Relaxed surfaces of Ru5Hf2Ga2 (P-3m1)

Miller indices refer to the conventional cell with roughly a = 4.4 Å, c = 16.2 Å. A slab's termination, or an adsorbate's site, needn't be the most stable one. Unless it was free, the lattice is the bulk crystal's, which may come from another functional.

A (11-20) slab (16 Ga, 16 Hf and 40 Ru atoms, net moment 7.1 μB), relaxed in RPBE:
72
Lattice="7.7353 0 0 0 16.3545 0 0 0 21.699" pbc="T T F"
Hf 1.291 1.833 7.442
Hf 6.445 14.522 7.442
Ru 3.868 0 7.512
Ga 6.482 3.638 7.475
Ga 3.873 5.448 7.482
Hf 1.315 7.188 7.462
Ru 3.868 8.177 7.542
Hf 6.42 9.167 7.462
Ga 3.862 10.907 7.482
Ga 1.253 12.716 7.475
Ru 6.321 0.948 7.618
Ru 3.883 2.714 7.64
Ru 6.473 6.313 7.567
Ru 1.262 10.041 7.567
Ru 3.852 13.641 7.64
Ru 1.414 15.406 7.618
Ru 1.325 4.49 7.71
Ru 6.41 11.865 7.71
Ru 0 0 9.568
Ru 2.578 0.899 9.681
Ru 0.029 2.776 9.704
Ga 7.714 5.496 9.736
Ru 2.573 6.277 9.735
Hf 5.15 7.196 9.707
Ru 0 8.177 9.669
Hf 2.586 9.158 9.707
Ru 5.163 10.078 9.735
Ga 0.021 10.858 9.736
Ru 7.706 13.578 9.704
Ru 5.157 15.456 9.681
Hf 5.173 1.859 9.794
Ga 2.638 3.607 9.758
Ru 5.17 4.52 9.837
Ru 2.565 11.834 9.837
Ga 5.098 12.748 9.758
Hf 2.563 14.495 9.794
Hf 1.305 1.859 11.905
Ga 6.505 3.607 11.941
Ru 1.303 4.52 11.862
Ru 6.433 11.834 11.862
Ga 1.23 12.748 11.941
Hf 6.43 14.495 11.905
Ru 6.446 0.899 12.018
Ru 3.897 2.776 11.995
Ga 3.846 5.496 11.963
Ru 6.44 6.277 11.964
Hf 1.282 7.196 11.992
Ru 3.868 8.177 12.03
Hf 6.453 9.158 11.992
Ru 1.295 10.078 11.964
Ga 3.889 10.858 11.963
Ru 3.838 13.578 11.995
Ru 1.29 15.456 12.018
Ru 3.868 0 12.131
Ru 5.193 4.49 13.989
Ru 2.543 11.865 13.989
Ru 2.454 0.948 14.081
Ru 0.016 2.714 14.059
Ru 2.606 6.313 14.132
Ru 5.13 10.041 14.132
Ru 7.72 13.641 14.059
Ru 5.281 15.406 14.081
Ru 0 0 14.187
Ga 2.615 3.638 14.224
Ga 0.005 5.448 14.217
Hf 5.183 7.188 14.237
Ru 0 8.177 14.157
Hf 2.553 9.167 14.237
Ga 7.73 10.907 14.217
Ga 5.121 12.716 14.224
Hf 5.158 1.833 14.257
Hf 2.577 14.522 14.257

A (11-20) slab with N added as an adsorbate (16 Ga, 16 Hf, 1 N and 40 Ru atoms, net moment 4.4 μB), relaxed in RPBE with the first 36 atoms held:
73
Lattice="7.7353 0 0 0 16.3545 0 0 0 21.699" pbc="T T F"
Hf 1.29 1.833 6.192
Ga 6.482 3.638 6.225
Ga 3.873 5.448 6.232
Hf 1.315 7.188 6.212
Hf 6.42 9.167 6.212
Ga 3.862 10.907 6.232
Ga 1.253 12.716 6.225
Hf 6.445 14.522 6.192
Ru 3.868 0 6.262
Ru 6.473 6.313 6.317
Ru 3.868 8.177 6.292
Ru 1.262 10.042 6.317
Ru 6.321 0.949 6.368
Ru 3.883 2.714 6.39
Ru 3.852 13.641 6.39
Ru 1.414 15.406 6.368
Ru 1.325 4.49 6.46
Ru 6.41 11.865 6.46
Ru 0 0 8.318
Ru 2.578 0.899 8.431
Ru 0 8.177 8.419
Ru 5.157 15.456 8.431
Hf 5.173 1.859 8.544
Ru 0.029 2.776 8.454
Ga 2.638 3.607 8.508
Ga 7.714 5.496 8.486
Ru 2.573 6.277 8.485
Hf 5.15 7.196 8.457
Hf 2.586 9.158 8.457
Ru 5.163 10.078 8.485
Ga 0.021 10.858 8.486
Ga 5.098 12.748 8.508
Ru 7.706 13.579 8.454
Hf 2.563 14.495 8.544
Ru 5.17 4.52 8.587
Ru 2.565 11.834 8.587
Hf 1.372 1.923 10.639
Ru 1.32 4.546 10.603
Ru 6.414 11.844 10.645
Ru 6.568 0.923 10.667
Ru 3.93 2.804 10.734
Ga 6.53 3.621 10.692
Ga 3.853 5.501 10.718
Ru 6.435 6.273 10.707
Hf 1.269 7.203 10.732
Hf 6.433 9.154 10.736
Ru 1.275 10.069 10.712
Ga 3.858 10.842 10.724
Ga 1.182 12.798 10.703
Hf 6.448 14.539 10.734
Ru 1.336 15.599 10.673
Ru 3.849 8.16 10.773
Ru 3.815 13.572 10.774
Ru 3.998 0.006 10.973
Ru 5.181 4.455 12.749
Ru 2.382 11.808 12.747
Ru 2.386 0.905 12.797
Ru 0.059 2.718 12.784
Hf 5.231 1.726 12.869
Ru 2.57 6.276 12.881
Ru 7.702 8.125 12.91
Ru 5.09 9.92 12.901
Ga 4.922 12.487 12.935
Hf 2.405 14.476 12.937
Ru 7.668 16.253 12.923
Ga 2.64 3.594 12.988
Ga 7.713 5.416 12.964
Hf 5.156 7.13 12.988
Hf 2.515 9.108 13.009
Ga 7.677 10.764 13.033
Ru 7.459 13.412 13.001
Ru 5.113 15.065 13.013
N 6.816 14.971 13.963

A (11-20) slab with N added as an adsorbate (16 Ga, 16 Hf, 1 N and 40 Ru atoms, net moment 3.1 μB), relaxed in RPBE with the first 36 atoms held:
73
Lattice="7.7353 0 0 0 16.3545 0 0 0 21.699" pbc="T T F"
Hf 1.29 1.833 6.192
Ga 6.482 3.638 6.225
Ga 3.873 5.448 6.232
Hf 1.315 7.188 6.212
Hf 6.42 9.167 6.212
Ga 3.862 10.907 6.232
Ga 1.253 12.716 6.225
Hf 6.445 14.522 6.192
Ru 3.868 0 6.262
Ru 6.473 6.313 6.317
Ru 3.868 8.177 6.292
Ru 1.262 10.042 6.317
Ru 6.321 0.949 6.368
Ru 3.883 2.714 6.39
Ru 3.852 13.641 6.39
Ru 1.414 15.406 6.368
Ru 1.325 4.49 6.46
Ru 6.41 11.865 6.46
Ru 0 0 8.318
Ru 2.578 0.899 8.431
Ru 0 8.177 8.419
Ru 5.157 15.456 8.431
Hf 5.173 1.859 8.544
Ru 0.029 2.776 8.454
Ga 2.638 3.607 8.508
Ga 7.714 5.496 8.486
Ru 2.573 6.277 8.485
Hf 5.15 7.196 8.457
Hf 2.586 9.158 8.457
Ru 5.163 10.078 8.485
Ga 0.021 10.858 8.486
Ga 5.098 12.748 8.508
Ru 7.706 13.579 8.454
Hf 2.563 14.495 8.544
Ru 5.17 4.52 8.587
Ru 2.565 11.834 8.587
Ru 1.304 4.516 10.609
Ru 6.431 11.838 10.609
Ru 6.52 0.935 10.68
Hf 1.384 1.826 10.68
Ru 3.914 2.831 10.747
Ga 6.51 3.622 10.674
Ga 3.845 5.512 10.725
Ru 6.435 6.284 10.712
Hf 1.281 7.193 10.735
Hf 6.454 9.162 10.735
Ru 1.301 10.071 10.712
Ga 3.891 10.843 10.725
Ga 1.225 12.733 10.674
Ru 3.821 13.523 10.747
Hf 6.352 14.529 10.68
Ru 1.216 15.42 10.68
Ru 3.868 8.177 10.777
Ru 3.868 0 11.106
Ru 0.03 2.814 12.782
Ru 5.196 4.509 12.764
Ru 2.539 11.846 12.764
Ru 7.706 13.541 12.782
Ru 0 0 12.894
Hf 5.18 1.754 12.887
Ru 2.584 6.351 12.892
Ru 0 8.177 12.906
Ru 5.151 10.003 12.892
Hf 2.555 14.601 12.887
Ga 2.611 3.718 12.995
Ga 7.733 5.477 12.983
Hf 5.18 7.177 12.988
Hf 2.555 9.177 12.988
Ga 0.003 10.877 12.983
Ga 5.125 12.636 12.995
Ru 2.219 1.141 13.081
Ru 5.517 15.214 13.081
N 3.868 0 13.257

A (11-20) slab with N added as an adsorbate (16 Ga, 16 Hf, 1 N and 40 Ru atoms, net moment 5.2 μB), relaxed in RPBE with the first 36 atoms held:
73
Lattice="7.7353 0 0 0 16.3545 0 0 0 21.699" pbc="T T F"
Hf 1.29 1.833 6.192
Ga 6.482 3.638 6.225
Ga 3.873 5.448 6.232
Hf 1.315 7.188 6.212
Hf 6.42 9.167 6.212
Ga 3.862 10.907 6.232
Ga 1.253 12.716 6.225
Hf 6.445 14.522 6.192
Ru 3.868 0 6.262
Ru 6.473 6.313 6.317
Ru 3.868 8.177 6.292
Ru 1.262 10.042 6.317
Ru 6.321 0.949 6.368
Ru 3.883 2.714 6.39
Ru 3.852 13.641 6.39
Ru 1.414 15.406 6.368
Ru 1.325 4.49 6.46
Ru 6.41 11.865 6.46
Ru 0 0 8.318
Ru 2.578 0.899 8.431
Ru 0 8.177 8.419
Ru 5.157 15.456 8.431
Hf 5.173 1.859 8.544
Ru 0.029 2.776 8.454
Ga 2.638 3.607 8.508
Ga 7.714 5.496 8.486
Ru 2.573 6.277 8.485
Hf 5.15 7.196 8.457
Hf 2.586 9.158 8.457
Ru 5.163 10.078 8.485
Ga 0.021 10.858 8.486
Ga 5.098 12.748 8.508
Ru 7.706 13.579 8.454
Hf 2.563 14.495 8.544
Ru 5.17 4.52 8.587
Ru 2.565 11.834 8.587
Ru 1.3 4.521 10.599
Ru 6.419 11.828 10.601
Hf 6.399 14.489 10.643
Hf 1.315 1.836 10.706
Ga 6.52 3.591 10.685
Ga 3.842 5.503 10.706
Ru 6.44 6.284 10.706
Hf 1.285 7.197 10.735
Hf 6.452 9.158 10.732
Ru 1.293 10.07 10.707
Ga 3.883 10.862 10.713
Ga 1.235 12.737 10.689
Ru 3.824 13.594 10.742
Ru 1.204 15.439 10.721
Ru 6.433 0.881 10.752
Ru 3.916 2.785 10.751
Ru 3.87 8.183 10.776
Ru 3.817 0.012 10.957
Ru 5.23 4.541 12.716
Ru 0.093 2.839 12.804
Ru 2.545 11.837 12.755
Ru 7.643 13.513 12.77
Ru 5.369 15.443 12.815
Ru 2.668 1.112 12.949
Ru 2.619 6.346 12.884
Ru 0.008 8.185 12.905
Ru 5.136 10.052 12.878
Hf 5.292 1.885 13.024
Ga 2.665 3.719 12.95
Ga 0.016 5.494 12.972
Hf 5.189 7.219 12.995
Hf 2.553 9.178 12.988
Ga 0 10.876 12.974
Ga 5.069 12.735 12.976
Hf 2.482 14.538 13.005
Ru 0.062 16.329 13.004
N 1.615 16.24 14.019

A (11-20) slab (16 Ga, 16 Hf and 40 Ru atoms, net moment 3.8 μB), relaxed in RPBE with the first 36 atoms held:
72
Lattice="7.7353 0 0 0 16.3545 0 0 0 21.699" pbc="T T F"
Hf 1.29 1.833 6.192
Ga 6.482 3.638 6.225
Ga 3.873 5.448 6.232
Hf 1.315 7.188 6.212
Hf 6.42 9.167 6.212
Ga 3.862 10.907 6.232
Ga 1.253 12.716 6.225
Hf 6.445 14.522 6.192
Ru 3.868 0 6.262
Ru 6.473 6.313 6.317
Ru 3.868 8.177 6.292
Ru 1.262 10.042 6.317
Ru 6.321 0.949 6.368
Ru 3.883 2.714 6.39
Ru 3.852 13.641 6.39
Ru 1.414 15.406 6.368
Ru 1.325 4.49 6.46
Ru 6.41 11.865 6.46
Ru 0 0 8.318
Ru 2.578 0.899 8.431
Ru 0 8.177 8.419
Ru 5.157 15.456 8.431
Hf 5.173 1.859 8.544
Ru 0.029 2.776 8.454
Ga 2.638 3.607 8.508
Ga 7.714 5.496 8.486
Ru 2.573 6.277 8.485
Hf 5.15 7.196 8.457
Hf 2.586 9.158 8.457
Ru 5.163 10.078 8.485
Ga 0.021 10.858 8.486
Ga 5.098 12.748 8.508
Ru 7.706 13.579 8.454
Hf 2.563 14.495 8.544
Ru 5.17 4.52 8.587
Ru 2.565 11.834 8.587
Hf 1.349 1.862 10.641
Ru 1.312 4.52 10.612
Ru 6.441 11.834 10.609
Ru 6.513 0.939 10.689
Ru 3.904 2.783 10.739
Ga 6.513 3.623 10.688
Ga 3.85 5.496 10.717
Ru 6.441 6.276 10.71
Hf 1.282 7.193 10.739
Hf 6.452 9.155 10.74
Ru 1.296 10.073 10.713
Ga 3.894 10.854 10.714
Ga 1.231 12.753 10.681
Hf 6.43 14.515 10.674
Ru 3.866 8.17 10.777
Ru 3.832 13.58 10.76
Ru 1.329 15.461 10.784
Ru 3.988 16.334 11.028
Ru 5.183 4.473 12.745
Ru 2.522 11.838 12.733
Ru 2.322 0.892 12.838
Ru 0.019 2.705 12.785
Ru 7.701 13.592 12.801
Hf 5.165 1.766 12.935
Ru 2.597 6.302 12.883
Ru 7.728 8.16 12.907
Ru 5.126 10 12.888
Ru 7.584 16.326 12.872
Ga 2.61 3.618 12.965
Ga 7.73 5.429 12.963
Hf 5.18 7.163 12.985
Hf 2.549 9.144 12.991
Ga 7.721 10.877 12.972
Ga 5.101 12.628 12.976
Hf 2.535 14.499 13.031
Ru 5.239 15.244 12.95

A (01-16) slab (20 Ga, 20 Hf and 50 Ru atoms, net moment 14.5 μB), relaxed in r2SCAN:
90
Lattice="4.4131 0 0 0 28.0246 0 0 0 23.9608" pbc="T T F"
Hf 2.207 6.271 7.409
Hf 2.207 2.955 7.547
Hf 2.207 21.733 7.475
Ru 0 4.616 7.569
Ru 0 7.87 7.555
Ga 2.207 9.422 7.553
Ru 0 11.062 7.639
Hf 2.207 15.505 7.646
Ga 2.207 24.884 7.576
Ga 2.207 27.983 7.602
Ga 2.207 12.512 7.658
Ru 2.207 18.567 7.685
Ru 0 23.323 7.714
Ru 0 26.516 7.68
Ru 0 1.342 7.777
Ru 0 13.911 7.845
Ru 0 17.189 7.774
Ru 0 20.113 7.777
Hf 0 9.412 9.646
Ga 0 3.082 9.684
Ru 2.207 4.571 9.732
Hf 0 6.151 9.718
Ru 2.207 7.743 9.691
Ru 0 21.747 9.739
Hf 0 24.943 9.731
Ru 2.207 1.569 9.787
Ru 2.207 10.954 9.768
Ga 0 15.55 9.826
Ru 2.207 20.257 9.761
Ru 2.207 23.263 9.795
Ru 2.207 26.479 9.78
Ga 0 27.975 9.846
Ga 0 12.447 9.891
Ru 2.207 14.088 9.859
Ru 2.207 17.024 9.92
Hf 0 18.591 9.935
Ga 2.207 6.219 11.846
Hf 2.207 0.041 11.94
Ru 0 1.594 11.862
Ga 2.207 3.109 11.932
Ru 0 4.655 11.888
Ru 0 7.688 11.988
Hf 2.207 9.263 11.995
Ru 0 10.885 11.98
Hf 2.207 12.507 11.966
Ru 0 14.082 11.973
Ga 2.207 18.661 12.029
Hf 2.207 21.729 12.021
Ru 0 23.341 11.971
Ru 2.207 24.897 11.98
Ru 0 26.454 11.99
Ga 2.207 15.551 12.115
Ru 0 17.115 12.073
Ru 0 20.177 12.099
Hf 0 3.179 14.025
Ru 2.207 4.747 14.041
Ga 0 6.221 14.135
Ru 2.207 7.682 14.102
Ga 0 9.323 14.07
Ga 0 21.82 14.114
Ru 0 0.023 14.222
Ru 2.207 1.514 14.199
Ru 2.207 10.817 14.193
Hf 0 15.619 14.242
Ru 2.207 17.199 14.229
Ru 2.207 20.201 14.174
Ru 2.207 23.316 14.181
Hf 0 24.852 14.23
Ru 2.207 26.531 14.165
Hf 0 12.358 14.314
Ru 2.207 14.028 14.269
Ga 0 18.689 14.277
Ru 0 7.86 16.116
Ru 0 1.657 16.184
Ru 0 4.581 16.187
Ru 0 20.428 16.184
Ru 0 26.472 16.247
Ru 2.207 3.204 16.275
Hf 2.207 6.265 16.315
Ga 2.207 9.258 16.302
Ru 0 10.708 16.322
Ru 0 23.279 16.281
Ga 2.207 12.348 16.408
Ru 0 13.9 16.406
Ru 0 17.154 16.391
Hf 2.207 18.815 16.414
Ga 2.207 21.812 16.358
Ga 2.207 24.911 16.384
Hf 2.207 0.037 16.486
Hf 2.207 15.499 16.552

A (11-20) slab (20 Ga, 20 Hf and 50 Ru atoms, net moment 15.6 μB), relaxed in r2SCAN:
90
Lattice="7.6437 0 0 0 16.1105 0 0 0 23.8261" pbc="T T F"
Hf 5.103 1.841 7.449
Hf 2.541 14.27 7.449
Ru 0 0 7.541
Ga 2.581 3.585 7.534
Ga 0.004 5.37 7.512
Hf 5.121 7.08 7.456
Ru 0 8.055 7.531
Hf 2.522 9.031 7.456
Ga 7.64 10.74 7.512
Ga 5.063 12.525 7.534
Ru 2.462 0.914 7.616
Ru 0.02 2.693 7.622
Ru 2.588 6.216 7.564
Ru 5.056 9.894 7.564
Ru 7.624 13.417 7.622
Ru 5.182 15.197 7.616
Ru 5.119 4.44 7.716
Ru 2.524 11.671 7.716
Ru 3.822 0 9.595
Ru 6.344 0.921 9.674
Hf 1.298 1.843 9.744
Ru 3.858 2.754 9.718
Ga 6.412 3.565 9.744
Ga 3.802 5.415 9.736
Ru 6.358 6.176 9.715
Hf 1.264 7.079 9.666
Ru 3.822 8.055 9.651
Hf 6.379 9.031 9.666
Ru 1.285 9.934 9.715
Ga 3.842 10.695 9.736
Ga 1.232 12.546 9.744
Ru 3.786 13.357 9.718
Hf 6.346 14.267 9.744
Ru 1.299 15.189 9.674
Ru 1.286 4.457 9.789
Ru 6.358 11.653 9.789
Ru 0 0 11.913
Ru 2.572 0.845 11.913
Hf 5.092 1.845 11.913
Ru 0.003 2.778 11.913
Ga 2.583 3.563 11.913
Ru 5.107 4.463 11.913
Ga 0.005 5.423 11.913
Ru 2.553 6.189 11.913
Hf 5.107 7.092 11.913
Ru 0 8.055 11.913
Hf 2.537 9.018 11.913
Ru 5.09 9.921 11.913
Ga 7.639 10.688 11.913
Ru 2.537 11.647 11.913
Ga 5.061 12.547 11.913
Ru 7.64 13.332 11.913
Hf 2.551 14.266 11.913
Ru 5.072 15.266 11.913
Ru 1.286 4.457 14.037
Ru 6.358 11.653 14.037
Hf 1.298 1.843 14.083
Ru 3.858 2.754 14.108
Ga 6.412 3.565 14.082
Ga 3.802 5.415 14.09
Ru 6.358 6.176 14.112
Ru 1.285 9.934 14.112
Ga 3.842 10.695 14.09
Ga 1.232 12.546 14.082
Ru 3.786 13.357 14.108
Hf 6.346 14.267 14.083
Ru 3.822 0 14.231
Ru 6.344 0.921 14.153
Hf 1.264 7.079 14.16
Ru 3.822 8.055 14.175
Hf 6.379 9.031 14.16
Ru 1.299 15.189 14.153
Ru 5.119 4.44 16.11
Ru 2.524 11.671 16.11
Ru 2.462 0.914 16.211
Ru 0.02 2.693 16.204
Ru 7.624 13.417 16.204
Ru 5.182 15.197 16.211
Ru 0 0 16.285
Ga 2.581 3.585 16.292
Ga 0.004 5.37 16.314
Ru 2.588 6.216 16.262
Ru 0 8.055 16.295
Ru 5.056 9.894 16.262
Ga 7.64 10.74 16.314
Ga 5.063 12.525 16.292
Hf 5.103 1.841 16.377
Hf 5.121 7.08 16.37
Hf 2.522 9.031 16.37
Hf 2.541 14.27 16.377

A (0001) slab (8 Ga, 8 Hf and 20 Ru atoms, net moment 6.6 μB), relaxed in r2SCAN with the first 18 atoms held:
36
Lattice="4.4131 0 0 0 7.6437 0 0 0 31.1105" pbc="T T F"
Hf 0 2.548 12.092
Hf 2.207 6.37 12.092
Ru 2.207 1.274 12.999
Ru 0 5.096 12.999
Ga 0 0 13.754
Ga 2.207 3.822 13.754
Ru 0 2.548 14.707
Ru 2.207 6.37 14.707
Ga 2.207 1.274 15.597
Ga 0 5.096 15.597
Ru 0 0 16.383
Ru 2.207 3.822 16.383
Hf 0 2.548 17.294
Hf 2.207 6.37 17.294
Ru 2.207 1.274 18.286
Ru 0 5.096 18.286
Ru 0 0 19.159
Ru 2.207 3.822 19.159
Ru 2.207 1.216 7.73
Ga 0 0.016 8.372
Ga 2.207 3.733 8.489
Ru 2.207 6.419 9.237
Ru 0 2.517 9.287
Hf 0 5.081 10.005
Hf 2.207 1.28 10.197
Ru 2.207 3.841 11.118
Ru 0 7.62 11.137
Ru 0 2.495 20.046
Ru 2.207 6.42 19.975
Hf 0 5.08 20.939
Hf 2.207 1.269 21.182
Ru 2.207 3.806 21.803
Ru 0 7.604 21.843
Ga 0 2.642 22.7
Ga 2.207 6.311 22.798
Ru 0 5.129 23.376

A (10-10) slab (12 Ga, 12 Hf and 30 Ru atoms, net moment 8 μB), relaxed in r2SCAN:
54
Lattice="4.4131 0 0 0 16.1105 0 0 0 25.1915" pbc="T T F"
Hf 0 1.768 7.536
Hf 0 7.096 7.518
Ru 0 9.865 7.646
Ga 0 12.496 7.699
Ru 0 15.221 7.743
Ru 0 4.351 7.769
Ru 2.207 16.107 8.633
Ga 2.207 5.394 8.698
Ru 2.207 8.044 8.687
Ru 2.207 2.748 8.774
Ga 2.207 10.691 8.764
Ru 2.207 13.322 8.795
Ru 0 0.935 10.026
Ru 0 6.235 9.984
Hf 0 9.056 10.047
Ga 0 3.574 10.145
Hf 0 14.27 10.076
Ru 0 11.656 10.174
Hf 2.207 1.854 11.316
Ru 2.207 4.486 11.321
Hf 2.207 7.1 11.297
Ga 2.207 12.562 11.311
Ru 2.207 15.28 11.286
Ru 2.207 9.957 11.365
Ru 0 0 12.596
Ru 0 2.775 12.583
Ga 0 5.415 12.552
Ru 0 8.055 12.596
Ga 0 10.696 12.64
Ru 0 13.336 12.609
Ru 2.207 6.154 13.826
Ru 2.207 0.83 13.905
Ga 2.207 3.549 13.881
Hf 2.207 9.01 13.895
Ru 2.207 11.624 13.871
Hf 2.207 14.257 13.876
Ru 0 4.455 15.018
Ga 0 12.536 15.046
Hf 0 1.84 15.116
Hf 0 7.055 15.145
Ru 0 9.876 15.208
Ru 0 15.175 15.166
Ru 2.207 2.789 16.397
Ga 2.207 5.42 16.427
Ru 2.207 13.363 16.417
Ru 2.207 8.067 16.504
Ga 2.207 10.717 16.494
Ru 2.207 0.003 16.559
Ru 0 0.889 17.449
Ru 0 11.76 17.422
Ga 0 3.615 17.492
Ru 0 6.246 17.546
Hf 0 9.015 17.673
Hf 0 14.342 17.656

A (11-21) slab (20 Ga, 20 Hf and 50 Ru atoms, net moment 14.7 μB), relaxed in r2SCAN with the first 34 atoms held:
90
Lattice="7.6437 0 0 3.8218 16.2609 0 0 0 25.8282" pbc="T T F"
Ru 8.918 14.797 10.918
Ru 3.822 15.662 11.036
Ru 2.548 0.266 11.155
Hf 5.096 1.248 11.289
Ru 7.644 2.151 11.413
Ga 2.548 2.93 11.52
Ru 5.096 3.812 11.64
Ga 7.644 4.756 11.77
Ru 2.548 5.504 11.872
Hf 5.096 6.402 11.995
Ru 7.644 7.382 12.129
Hf 2.548 8.361 12.264
Ru 5.096 9.26 12.387
Ga 7.644 10.008 12.489
Ru 10.192 10.952 12.618
Ga 5.096 11.834 12.739
Ru 7.644 12.613 12.846
Hf 10.192 13.515 12.97
Ru 5.096 14.498 13.104
Ru 7.644 15.363 13.223
Ru 10.192 16.227 13.341
Hf 1.274 0.949 13.476
Ru 3.822 1.851 13.599
Ga 6.37 2.631 13.706
Ru 1.274 3.512 13.827
Ga 3.822 4.456 13.956
Ru 6.37 5.205 14.058
Hf 8.918 6.103 14.181
Ru 3.822 7.082 14.316
Hf 6.37 8.062 14.45
Ru 8.918 8.96 14.573
Ga 3.822 9.709 14.675
Ru 6.37 10.653 14.805
Ga 8.918 11.534 14.925
Ru 2.593 6.44 7.622
Hf 5.089 7.093 7.682
Ru 7.639 8.131 7.842
Hf 2.531 9.006 7.862
Ru 5.086 9.811 8.104
Ga 7.648 10.705 8.159
Ga 5.069 12.444 8.386
Ru 10.188 11.564 8.473
Ru 7.631 13.314 8.601
Hf 10.196 14.16 8.571
Ru 5.166 15.063 8.888
Ru 7.639 15.963 8.879
Ru 6.3 0.565 9.115
Hf 1.245 1.529 9.071
Ru 3.807 2.311 9.301
Ga 6.394 3.23 9.317
Ga 3.784 5.008 9.544
Ru 1.27 4.07 9.584
Ru 6.314 5.803 9.641
Hf 8.892 6.725 9.767
Ru 3.838 7.702 9.922
Hf 6.393 8.666 10.074
Ru 8.941 9.557 10.23
Ga 3.845 10.309 10.344
Ru 6.363 11.242 10.513
Ga 8.877 12.149 10.589
Ru 3.79 12.938 10.683
Hf 6.352 13.816 10.821
Ru 3.795 12.331 15.034
Hf 6.358 13.218 15.135
Ru 8.941 14.133 15.319
Ru 3.82 15.037 15.501
Hf 5.103 0.616 15.603
Ru 6.332 15.931 15.551
Ru 7.665 1.488 15.737
Ga 2.563 2.303 15.832
Ru 5.172 3.244 15.996
Ga 7.66 4.209 16.121
Ru 2.583 4.953 16.254
Hf 5.122 5.85 16.416
Ru 7.645 6.817 16.448
Hf 2.522 7.722 16.666
Ru 5.055 8.61 16.677
Ru 2.531 10.374 16.813
Ga 7.645 9.434 16.876
Ga 5.049 11.222 17.108
Ru 7.629 12.094 17.138
Hf 10.183 12.914 17.414
Ru 5.166 13.866 17.352
Ru 7.612 14.715 17.559
Ru 10.074 15.621 17.582
Ru 3.836 1.054 17.813
Hf 1.242 0.324 17.896
Ru 1.22 2.869 17.896
Ga 6.373 1.973 17.978
Ga 3.653 3.583 18.06
